Relaxed structures: I-4 ZnAl2Te4(100) on C2/m Ga2O3(100)

1 cell of ZnAl2Te4(100) on 4 of Ga2O3(100), with [010] along [010]; the film is strained by +1.2% and −1.9% in the plane and +0.6% along its normal. The learned potential PET-MAD placed the film on the substrate, for up to three pairs of terminations. DFT then relaxed up to 6 Å on each side of the interface, with the rest of the substrate held and the rest of the film rigid, and the same atoms of each slab alone.

The strained slab of I-4 ZnAl2Te4(100) alone (12 Al, 24 Te and 6 Zn atoms), relaxed in r2SCAN+rVV10:
42
Lattice="6.0793 0 0 0 11.6139 0 0 0 32" pbc="T T F"
Te 1.376 7.359 6.699
Te 4.524 4.292 6.789
Al 6.034 5.882 8.185
Zn 2.568 8.202 8.733
Al 3.356 3.396 8.808
Te 4.538 1.328 9.838
Te 1.355 10.262 9.871
Te 1.4 4.498 10.015
Te 4.514 7.104 10.034
Zn 6 2.872 11.478
Al 5.987 8.726 11.459
Al 2.947 11.603 11.476
Te 4.394 4.444 12.912
Te 1.494 7.171 12.894
Te 4.56 10.252 13.044
Te 1.375 1.367 13.064
Al 2.956 2.908 14.488
Al 5.993 5.807 14.49
Zn 2.957 8.709 14.486
Te 4.534 1.364 15.916
Te 1.355 10.251 15.934
Te 1.521 4.445 16.066
Te 4.415 7.174 16.086
Al 2.954 0 17.512
Zn 5.997 2.902 17.508
Al 5.996 8.715 17.51
Te 1.494 7.171 18.938
Te 4.394 4.444 18.956
Te 1.375 1.367 19.108
Te 4.56 10.252 19.088
Al 2.963 2.92 20.533
Al 6.003 5.796 20.523
Zn 2.949 8.686 20.52
Te 4.445 1.307 21.97
Te 1.458 10.31 21.978
Te 1.526 4.459 22.126
Te 4.405 7.131 22.156
Al 5.587 9.186 23.182
Zn 0.325 2.408 23.252
Al 2.916 0.068 23.797
Te 4.433 10.104 25.208
Te 1.479 1.523 25.292
